Relaxed structures from a DFT study of an O vacancy in a stack of monoclinic HfO2(010) between TiN(001) electrodes

They can include metastable forms and reference structures, such as a clean host or a free molecule. Learned potentials proposed many of the starting structures, and made any amorphous part.

A periodic cell (Hf56N60O111Ti60), relaxed in r2SCAN:
287
Lattice="10.59 0 0 3.6134 10.0883 0 0.1023 0.1834 29.9502" pbc="T T T"
Ti 7.371 0.642 0.05
Ti 3.289 1.366 0.026
Ti 8.023 4.881 0.026
N 5.954 5.285 0.018
Ti 3.888 5.787 -0.002
N 12.415 6.137 0.023
Ti 6.275 7.391 0.022
Ti 8.647 9.08 0.011
N 6.573 9.459 0.016
N 9.41 0.227 0.063
N 5.305 1.07 0.064
Ti 9.696 2.343 0.071
Ti 5.701 3.157 0.056
Ti 1.474 4.095 0.065
N 10.706 8.647 0.065
Ti 4.472 9.821 0.066
Ti 12.691 8.231 0.162
N 7.374 0.66 2.137
N 3.263 1.487 2.085
Ti 1.207 1.907 2.092
N 9.742 2.35 2.117
Ti 7.691 2.773 2.123
N 5.635 3.178 2.107
Ti 3.578 3.609 2.067
N 1.52 4.013 2.111
Ti 10.062 4.459 2.111
N 8.002 4.867 2.103
Ti 5.949 5.286 2.109
N 3.892 5.697 2.095
Ti 12.417 6.101 2.139
N 10.367 6.545 2.126
Ti 8.312 6.962 2.112
N 6.266 7.37 2.101
Ti 4.22 7.781 2.09
N 12.733 8.222 2.13
N 8.619 9.057 2.128
Ti 6.58 9.465 2.125
N 4.508 9.893 2.114
Ti 9.424 0.259 2.153
Ti 5.312 1.063 2.152
Ti 10.653 8.638 2.167
N 9.429 0.236 4.234
N 5.319 1.076 4.239
Ti 3.262 1.498 4.21
N 1.21 1.912 4.199
Ti 9.744 2.341 4.22
N 7.687 2.761 4.234
Ti 5.63 3.189 4.2
N 3.578 3.591 4.212
Ti 1.522 4.019 4.213
N 10.056 4.44 4.246
Ti 8.002 4.861 4.245
N 5.946 5.271 4.229
Ti 3.896 5.685 4.238
N 12.426 6.115 4.246
N 8.314 6.956 4.247
Ti 6.258 7.364 4.24
N 4.203 7.791 4.209
Ti 12.733 8.218 4.247
N 6.567 9.474 4.234
Ti 4.508 9.891 4.213
Ti 7.38 0.661 4.26
Ti 10.363 6.538 4.277
N 10.677 8.645 4.266
Ti 8.628 9.044 4.258
Ti 9.445 0.24 6.326
Ti 5.32 1.095 6.324
N 3.264 1.489 6.321
Ti 1.223 1.924 6.289
N 9.743 2.334 6.327
Ti 7.669 2.767 6.34
Ti 3.577 3.576 6.335
N 1.526 4.011 6.338
N 3.889 5.683 6.34
N 6.257 7.359 6.334
Ti 4.208 7.781 6.32
N 12.74 8.221 6.336
N 4.515 9.894 6.314
N 7.381 0.662 6.365
N 5.624 3.175 6.382
Ti 10.057 4.431 6.395
N 7.994 4.849 6.359
Ti 5.938 5.252 6.352
Ti 12.423 6.109 6.369
N 10.373 6.535 6.359
Ti 8.321 6.944 6.396
Ti 10.668 8.643 6.393
N 8.625 9.066 6.351
Ti 6.573 9.469 6.356
Ti 7.393 0.778 8.419
Ti 3.248 1.506 8.39
N 1.221 1.912 8.365
Ti 9.794 2.268 8.382
Ti 1.548 3.962 8.393
Ti 7.928 4.748 8.414
Ti 3.898 5.673 8.403
Ti 10.416 6.514 8.386
Ti 6.187 7.333 8.38
N 4.206 7.787 8.4
Ti 12.819 8.271 8.375
Ti 8.613 9.159 8.372
Ti 4.507 9.91 8.367
N 9.46 0.235 8.477
N 5.325 1.079 8.456
N 7.67 2.759 8.459
N 3.542 3.568 8.465
N 8.345 6.943 8.545
N 10.668 8.666 8.545
N 6.568 9.443 8.53
Ti 5.568 3.132 8.607
N 10.051 4.417 8.591
N 5.932 5.249 8.565
N 12.435 6.143 8.558
O 3.194 1.318 10.443
O 9.926 2.232 10.485
O 3.842 5.621 10.498
O 6.381 7.295 10.5
O 4.508 9.866 10.459
O 7.728 0.629 10.557
O 5.223 3.333 10.627
O 12.101 4.214 10.625
O 7.984 4.903 10.598
O 12.647 8.335 10.566
O 10.44 6.551 10.677
Hf 8.34 6.884 10.697
Hf 10.643 8.942 10.704
O 8.575 8.968 10.689
Hf 6.425 9.476 10.739
Hf 10.006 4.13 10.787
Hf 12.619 6.29 10.861
Hf 9.712 0.315 11.167
Hf 5.711 5.226 11.253
Hf 3.221 3.038 11.373
O 5.249 6.66 12.599
O 1.69 2.612 12.738
O 9.725 4.146 12.827
O 4.115 4.269 12.835
O 10.915 8.972 12.756
O 6.321 9.313 12.809
O 4.211 1.712 12.87
O 6.756 4.282 12.89
O 12.565 6.156 12.855
O 8.523 6.788 12.854
O 3.322 9.088 12.867
O 9.403 1.39 12.964
Hf 4.824 8.074 13.769
Hf 10.769 2.681 13.908
Hf 5.439 3.033 13.87
Hf 9.882 7.831 13.999
Hf 8.255 5.008 14.12
Hf 3.727 0.297 14.241
Hf 2.9 5.206 14.303
Hf 12.742 9.997 14.318
O 5.534 1.209 14.908
O 9.977 6.111 14.927
O 4.481 6.302 15.02
O 8.572 8.862 15.147
O 1.511 3.83 15.235
O 6.838 3.772 15.345
O 5.973 8.905 15.346
O 4.212 3.748 15.394
O 9.452 3.705 15.388
O 11.241 8.755 15.377
O 3.339 8.796 15.494
O 2.748 1.29 15.635
O 7.291 6.267 15.577
O 8.19 1.156 15.718
O 12.566 6.236 15.808
Hf 1.073 0.12 16.418
Hf 6.458 0.161 16.385
Hf 10.882 5.13 16.437
Hf 5.597 5.215 16.371
Hf 8.17 2.895 16.848
Hf 7.304 7.939 16.801
Hf 2.863 2.944 16.862
Hf 12.608 7.928 16.921
O 1.084 1.893 17.446
O 6.434 1.847 17.513
O 5.627 6.913 17.508
O 10.865 6.873 17.549
O 8.745 9.315 17.771
O 4.305 4.316 17.879
O 9.589 4.283 17.897
O 3.458 9.354 17.94
O 1.661 4.293 17.96
O 6.944 4.307 17.953
O 6.113 9.35 17.951
O 11.384 9.341 17.996
O 3.773 1.858 18.3
O 8.229 6.887 18.303
O 9.05 1.852 18.369
O 2.953 6.895 18.377
Hf 5.533 2.93 18.997
Hf 10.801 2.906 19.017
Hf 9.946 7.949 18.996
Hf 4.69 7.956 19.019
Hf 3.772 0.121 19.415
Hf 8.227 5.143 19.436
Hf 9.055 0.118 19.455
Hf 2.958 5.157 19.46
O 5.523 1.176 20.087
O 10.814 1.171 20.076
O 4.691 6.206 20.096
O 9.955 6.22 20.112
O 1.523 3.774 20.456
O 6.821 3.757 20.466
O 5.952 8.833 20.456
O 8.596 8.831 20.525
O 11.238 8.811 20.497
O 4.18 3.769 20.567
O 9.457 3.755 20.554
O 3.312 8.82 20.564
O 2.88 1.167 20.901
O 7.298 6.218 20.887
O 12.641 6.218 20.944
O 8.164 1.161 20.976
Hf 6.417 0.144 21.605
Hf 1.116 0.165 21.586
Hf 5.611 5.156 21.6
Hf 10.891 5.161 21.572
Hf 2.895 2.865 22.043
Hf 7.307 7.933 21.991
Hf 12.621 7.958 22.027
Hf 8.223 2.871 22.109
O 1.152 1.884 22.674
O 10.925 6.849 22.742
O 5.573 6.902 22.698
O 6.454 1.815 22.815
O 9.606 4.361 23.026
O 1.745 4.276 23.093
O 4.316 4.298 23.104
O 6.94 4.265 23.098
O 11.399 9.324 23.12
O 3.442 9.417 23.053
O 6.118 9.357 23.067
O 8.724 9.357 23.079
O 8.245 6.876 23.427
O 9.267 1.847 23.542
O 3.732 1.846 23.601
O 2.946 6.979 23.586
Hf 10.88 3.062 24.208
Hf 9.935 7.919 24.164
Hf 4.703 8.122 24.163
Hf 5.46 2.915 24.27
Hf 2.999 5.227 24.546
Hf 8.169 5.165 24.594
Hf 7.338 10.086 24.629
Hf 12.613 10.119 24.652
O 5.196 1.259 25.523
O 11.859 4.809 25.461
O 4.723 6.566 25.525
O 0.906 1.848 25.631
O 9.369 3.788 25.623
O 6.794 3.924 25.6
O 9.616 6.361 25.575
O 8.552 8.729 25.59
O 11.145 8.891 25.568
O 5.861 9.074 25.61
O 4.133 3.968 25.716
O 3.294 8.876 25.689
O 7.967 1.359 25.761
Hf 9.996 10.157 26.625
Hf 6.027 5.433 26.916
Hf 10.522 4.862 27.046
Hf 7.908 2.864 27.218
Hf 8.489 7.272 27.233
Hf 4.553 8.123 27.226
Hf 1.157 1.822 27.622
O 8.123 5.064 27.729
O 6.428 7.362 27.75
O 3.182 1.809 27.792
Hf 3.714 3.737 27.773
O 4.115 5.918 27.846
O 9.872 2.797 27.88
O 5.832 3.509 27.884
O 1.638 4.03 27.878
O 10.379 6.65 27.927
O 4.496 9.985 27.934
O 8.903 9.156 27.983
O 7.334 1.076 28.056
N 4.276 7.984 29.752
N 1.283 2.055 29.887
N 7.803 2.967 29.896
N 3.685 3.78 29.887
N 10.161 4.644 29.942
Ti 10.494 6.744 29.943
N 8.414 7.147 29.873

A periodic cell (Hf56N60O111Ti60), relaxed in HSE06:
287
Lattice="10.59 0 0 3.6134 10.0883 0 0.1023 0.1834 29.9502" pbc="T T T"
N 10.059 4.468 0.009
Ti 3.906 5.816 0.025
N 12.413 6.141 0.048
Ti 10.386 6.56 0.009
Ti 8.656 9.075 0.04
N 6.576 9.467 0.043
N 9.412 0.224 0.093
Ti 7.369 0.644 0.068
N 5.3 1.069 0.089
Ti 3.299 1.347 0.054
Ti 9.677 2.343 0.11
Ti 5.72 3.167 0.094
Ti 12.059 4.119 0.104
Ti 8.032 4.887 0.062
N 5.954 5.289 0.056
Ti 6.272 7.388 0.064
N 10.709 8.644 0.097
Ti 4.471 9.798 0.095
Ti 12.69 8.23 0.205
N 7.375 0.66 2.144
N 3.266 1.487 2.089
Ti 1.216 1.913 2.111
N 9.746 2.352 2.13
Ti 7.691 2.777 2.131
N 5.636 3.18 2.117
Ti 3.576 3.619 2.079
N 1.522 4.011 2.125
Ti 10.072 4.464 2.116
N 8.004 4.868 2.119
Ti 5.954 5.286 2.134
N 3.896 5.697 2.108
N 10.37 6.546 2.136
Ti 8.312 6.966 2.134
N 6.272 7.367 2.123
Ti 4.231 7.779 2.085
N 12.733 8.225 2.15
N 8.618 9.058 2.14
Ti 6.594 9.459 2.149
N 4.509 9.896 2.125
Ti 9.42 0.266 2.173
Ti 5.31 1.06 2.176
Ti 12.414 6.091 2.156
Ti 10.641 8.633 2.185
N 9.432 0.235 4.229
N 5.323 1.075 4.236
Ti 3.256 1.505 4.213
N 1.213 1.91 4.196
Ti 9.747 2.339 4.207
N 7.692 2.76 4.235
Ti 5.643 3.203 4.183
N 3.583 3.589 4.206
Ti 1.518 4.027 4.193
N 10.06 4.438 4.246
N 5.949 5.271 4.225
N 12.429 6.115 4.244
N 8.317 6.955 4.248
Ti 6.25 7.35 4.25
N 4.205 7.79 4.215
Ti 12.74 8.219 4.25
N 6.569 9.476 4.231
Ti 4.491 9.88 4.218
Ti 7.404 0.669 4.277
Ti 8.011 4.855 4.256
Ti 3.899 5.689 4.253
Ti 10.368 6.529 4.301
N 10.68 8.646 4.262
Ti 8.638 9.031 4.254
Ti 9.448 0.238 6.303
Ti 5.318 1.095 6.291
N 3.267 1.487 6.308
Ti 1.238 1.935 6.257
N 9.749 2.332 6.312
Ti 7.668 2.767 6.329
Ti 3.58 3.576 6.311
N 1.533 4.005 6.32
N 7.998 4.847 6.344
Ti 5.944 5.25 6.332
N 3.891 5.683 6.326
N 10.375 6.535 6.339
N 6.261 7.354 6.321
Ti 4.216 7.769 6.314
N 12.743 8.22 6.321
N 8.63 9.065 6.333
Ti 6.596 9.461 6.339
N 4.523 9.892 6.301
N 7.386 0.656 6.351
N 5.627 3.174 6.367
Ti 10.068 4.437 6.395
Ti 12.417 6.1 6.353
Ti 8.329 6.941 6.38
Ti 10.651 8.634 6.381
N 1.228 1.916 8.335
Ti 10.424 6.503 8.344
Ti 6.174 7.334 8.345
Ti 12.85 8.287 8.339
Ti 8.611 9.173 8.339
Ti 4.509 9.917 8.333
Ti 7.402 0.792 8.377
N 5.331 1.07 8.425
Ti 3.255 1.517 8.36
Ti 9.813 2.246 8.351
N 7.675 2.755 8.439
N 3.54 3.566 8.435
Ti 1.557 3.937 8.364
Ti 7.914 4.72 8.378
Ti 3.912 5.651 8.366
N 4.209 7.785 8.384
N 9.463 0.231 8.451
N 5.936 5.247 8.533
N 12.437 6.14 8.53
N 8.356 6.938 8.518
N 10.669 8.658 8.512
N 6.574 9.439 8.506
Ti 5.557 3.134 8.586
N 10.056 4.409 8.569
O 3.195 1.318 10.412
O 9.931 2.224 10.45
O 4.513 9.865 10.425
O 7.74 0.616 10.525
O 3.85 5.624 10.461
O 6.387 7.29 10.47
O 12.649 8.331 10.535
O 5.216 3.34 10.595
O 1.518 4.203 10.589
O 7.989 4.898 10.568
O 10.443 6.546 10.64
Hf 8.344 6.874 10.65
O 8.576 8.958 10.644
Hf 10.647 8.935 10.66
Hf 6.429 9.472 10.708
Hf 10.009 4.122 10.752
Hf 12.624 6.282 10.819
Hf 9.717 0.311 11.142
Hf 5.704 5.229 11.239
Hf 3.225 3.024 11.37
O 5.255 6.667 12.58
O 1.695 2.635 12.734
O 10.884 8.948 12.715
O 9.721 4.141 12.805
O 4.124 4.267 12.82
O 12.58 6.131 12.816
O 8.536 6.785 12.834
O 6.326 9.322 12.791
O 9.425 1.386 12.943
O 4.216 1.716 12.863
O 6.755 4.278 12.878
O 3.324 9.087 12.864
Hf 4.835 8.077 13.754
Hf 10.768 2.697 13.894
Hf 5.439 3.04 13.868
Hf 9.88 7.834 13.985
Hf 8.258 5.017 14.098
Hf 3.723 0.302 14.235
Hf 2.9 5.211 14.286
Hf 12.762 10.015 14.315
O 5.521 1.217 14.91
O 9.968 6.116 14.921
O 4.479 6.309 15.005
O 8.573 8.872 15.136
O 1.51 3.838 15.233
O 6.835 3.785 15.339
O 5.978 8.916 15.335
O 9.449 3.715 15.375
O 4.207 3.764 15.387
O 11.247 8.772 15.359
O 3.344 8.812 15.497
O 2.744 1.294 15.631
O 7.284 6.273 15.569
O 8.179 1.168 15.702
O 12.558 6.244 15.788
Hf 1.083 0.126 16.422
Hf 6.463 0.167 16.378
Hf 10.883 5.138 16.429
Hf 5.597 5.224 16.365
Hf 8.17 2.9 16.84
Hf 7.307 7.939 16.797
Hf 2.864 2.945 16.86
Hf 12.611 7.929 16.914
O 6.447 1.848 17.516
O 1.1 1.892 17.458
O 5.634 6.917 17.508
O 10.875 6.877 17.547
O 8.751 9.311 17.767
O 4.308 4.312 17.879
O 9.593 4.281 17.892
O 3.463 9.351 17.944
O 1.663 4.292 17.959
O 6.947 4.304 17.951
O 6.119 9.345 17.951
O 11.391 9.337 17.99
O 3.786 1.86 18.297
O 8.238 6.889 18.299
O 9.062 1.854 18.358
O 2.963 6.895 18.368
Hf 5.535 2.93 18.998
Hf 10.8 2.909 19.018
Hf 9.948 7.95 18.995
Hf 4.69 7.955 19.022
Hf 3.774 0.128 19.418
Hf 8.229 5.148 19.436
Hf 9.059 0.125 19.454
Hf 2.96 5.162 19.461
O 5.517 1.181 20.097
O 10.804 1.178 20.088
O 4.684 6.21 20.107
O 9.949 6.224 20.117
O 1.522 3.784 20.463
O 6.819 3.767 20.471
O 5.952 8.842 20.46
O 8.596 8.839 20.527
O 11.238 8.824 20.497
O 4.178 3.778 20.573
O 9.455 3.765 20.555
O 3.311 8.829 20.564
O 2.872 1.173 20.901
O 7.291 6.221 20.886
O 12.632 6.222 20.941
O 8.161 1.167 20.977
Hf 6.422 0.149 21.611
Hf 1.118 0.17 21.591
Hf 5.614 5.157 21.608
Hf 10.891 5.165 21.579
Hf 7.308 7.929 21.995
Hf 12.621 7.957 22.031
Hf 2.895 2.865 22.053
Hf 8.227 2.871 22.121
O 1.163 1.881 22.694
O 5.586 6.9 22.71
O 6.466 1.816 22.829
O 10.934 6.851 22.752
O 9.613 4.348 23.032
O 1.749 4.272 23.111
O 4.32 4.292 23.117
O 6.944 4.261 23.113
O 11.4 9.319 23.125
O 3.443 9.409 23.055
O 6.12 9.352 23.074
O 8.727 9.351 23.086
O 8.257 6.874 23.433
O 3.746 1.844 23.606
O 9.273 1.846 23.563
O 2.957 6.974 23.585
Hf 10.885 3.062 24.23
Hf 9.936 7.918 24.176
Hf 4.701 8.123 24.169
Hf 5.464 2.914 24.287
Hf 3.006 5.229 24.56
Hf 8.171 5.171 24.613
Hf 7.348 10.084 24.63
Hf 12.607 10.12 24.663
O 5.197 1.255 25.535
O 11.873 4.826 25.485
O 9.379 3.799 25.643
O 6.806 3.915 25.62
O 9.615 6.366 25.594
O 4.708 6.585 25.55
O 8.561 8.737 25.605
O 11.142 8.898 25.575
O 5.867 9.074 25.616
O 0.928 1.889 25.674
O 4.15 3.987 25.74
O 3.304 8.893 25.692
O 7.974 1.35 25.798
Hf 9.996 10.156 26.646
Hf 6.029 5.431 26.925
Hf 10.529 4.863 27.065
Hf 7.91 2.868 27.25
Hf 8.487 7.269 27.25
Hf 4.576 8.14 27.228
Hf 1.16 1.834 27.671
O 3.185 1.824 27.848
Hf 3.715 3.751 27.813
O 8.119 5.065 27.754
O 6.431 7.36 27.77
O 9.874 2.806 27.909
O 5.833 3.524 27.914
O 1.639 4.036 27.91
O 4.131 5.921 27.878
O 10.372 6.647 27.955
O 8.913 9.146 28.008
O 4.506 9.988 27.962
O 7.324 1.081 28.085
N 4.275 7.988 29.78
N 1.284 2.055 29.919
N 7.805 2.967 29.914
N 3.685 3.787 29.916
N 8.42 7.145 29.908
